Relaxed structures from a DFT study of the gas-phase ligand exchange Ti(N(CH3)2)4 + AlH(CH3)2 → TiH(N(CH3)2)3 + Al(N(CH3)2)(CH3)2

They can include metastable forms and fragments. Learned potentials proposed many of the starting structures.

The products' complex (1 Al, 10 C, 31 H, 4 N and 1 Ti atoms, singlet), relaxed in ωB97X-D3(BJ):
47
pbc="F F F"
Ti 0.245 0.298 0.785
C 0.604 2.373 -1.47
H 1.043 3.098 -0.76
H 0.919 2.677 -2.487
H -0.489 2.449 -1.413
N 1.04 1.008 -1.164
C 2.497 0.932 -1.326
H 2.873 -0.064 -1.056
H 3.002 1.663 -0.673
H 2.796 1.127 -2.373
C -0.777 2.581 1.598
H -1.222 2.715 2.601
H 0.323 2.516 1.738
H -0.971 3.489 0.997
N -1.265 1.38 0.95
C -2.694 1.319 0.79
H -2.996 0.357 0.354
H -3.064 2.121 0.124
H -3.212 1.429 1.763
C 1.048 -2.332 -0.214
H 1.084 -3.105 -1.001
H 2.015 -1.805 -0.231
H 0.949 -2.828 0.765
N -0.06 -1.395 -0.434
C -1.334 -2.072 -0.195
H -1.4 -2.432 0.847
H -1.456 -2.94 -0.87
H -2.171 -1.389 -0.387
C -0.809 -0.691 3.392
H -1.059 -1.738 3.656
H -1.71 -0.226 2.969
H -0.565 -0.168 4.338
N 0.294 -0.633 2.452
C 1.484 -1.25 3.003
H 1.812 -0.735 3.928
H 2.319 -1.201 2.29
H 1.31 -2.314 3.26
Al 0.106 -0.391 -2.094
C 1.223 -1.348 -3.404
H 0.712 -2.258 -3.768
H 2.21 -1.663 -3.026
H 1.407 -0.721 -4.295
C -1.674 0.207 -2.69
H -1.579 0.896 -3.548
H -2.29 -0.641 -3.04
H -2.26 0.737 -1.922
H 1.743 0.964 1.24

An intermediate (1 Al, 10 C, 31 H, 4 N and 1 Ti atoms, singlet), relaxed in ωB97X-D3(BJ):
47
pbc="F F F"
Ti 0.458 0.131 -0.185
C 2.014 -2.462 0.241
H 2.746 -2.593 1.063
H 2.341 -3.109 -0.597
H 1.039 -2.832 0.586
N 1.924 -1.076 -0.163
C 3.203 -0.552 -0.61
H 3.105 0.499 -0.92
H 3.588 -1.127 -1.475
H 3.969 -0.601 0.188
C -0.856 1.775 -2.255
H -1.683 1.423 -2.898
H -1.304 2.208 -1.349
H -0.333 2.59 -2.793
N 0.048 0.694 -1.926
C 0.606 0.056 -3.105
H 1.276 -0.764 -2.814
H 1.178 0.778 -3.719
H -0.195 -0.368 -3.739
C 2.18 1.445 1.827
H 1.807 1.955 2.737
H 3.184 1.863 1.611
H 2.306 0.378 2.063
N 1.286 1.621 0.7
C 1.156 3.019 0.348
H 0.495 3.152 -0.518
H 2.138 3.461 0.085
H 0.743 3.62 1.183
C -0.689 -0.311 2.376
H -0.199 0.553 2.854
H -1.471 -0.696 3.053
H 0.062 -1.111 2.262
N -1.247 0.057 1.068
C -2.087 1.245 1.186
H -2.576 1.461 0.226
H -1.494 2.125 1.493
H -2.885 1.092 1.935
Al -1.924 -1.48 0.111
C -2.277 -3.001 1.312
H -1.404 -3.304 1.916
H -3.098 -2.782 2.018
H -2.59 -3.888 0.735
C -3.308 -0.951 -1.182
H -4.257 -0.688 -0.68
H -3.021 -0.091 -1.809
H -3.539 -1.783 -1.87
H -0.416 -1.631 -0.569

An intermediate (1 Al, 10 C, 31 H, 4 N and 1 Ti atoms, singlet), relaxed in ωB97X-D3(BJ):
47
pbc="F F F"
Ti 0.329 -0.528 -0.008
C 2.88 -0.091 1.245
H 3.795 -0.693 1.407
H 3.007 0.434 0.284
H 2.832 0.669 2.05
N 1.701 -0.932 1.219
C 1.529 -1.7 2.434
H 0.645 -2.348 2.359
H 2.406 -2.349 2.618
H 1.401 -1.043 3.317
C 0.633 -0.769 -2.957
H 0.64 -1.698 -3.559
H 1.202 -0.007 -3.528
H -0.41 -0.433 -2.893
N 1.197 -1 -1.643
C 2.498 -1.638 -1.754
H 2.423 -2.585 -2.324
H 2.898 -1.874 -0.761
H 3.224 -0.994 -2.29
C 0.924 2.262 -0.726
H 1.542 2.154 0.178
H 0.673 3.334 -0.812
H 1.532 1.972 -1.602
N -0.283 1.435 -0.622
C -1.182 1.707 -1.747
H -1.625 2.717 -1.662
H -2.005 0.98 -1.761
H -0.652 1.664 -2.712
C -1.652 -2.519 -0.984
H -1.083 -2.353 -1.905
H -1.568 -3.592 -0.725
H -2.72 -2.311 -1.189
N -1.159 -1.682 0.097
C -1.893 -1.946 1.325
H -2.972 -1.751 1.19
H -1.539 -1.304 2.142
H -1.778 -3.003 1.633
Al -1.184 1.696 1.085
C -0.623 3.373 1.952
H -1.126 3.489 2.929
H -0.904 4.257 1.351
H 0.462 3.44 2.141
C -3.112 1.34 0.9
H -3.645 2.204 0.465
H -3.329 0.466 0.264
H -3.577 1.147 1.883
H -0.353 0.402 1.696
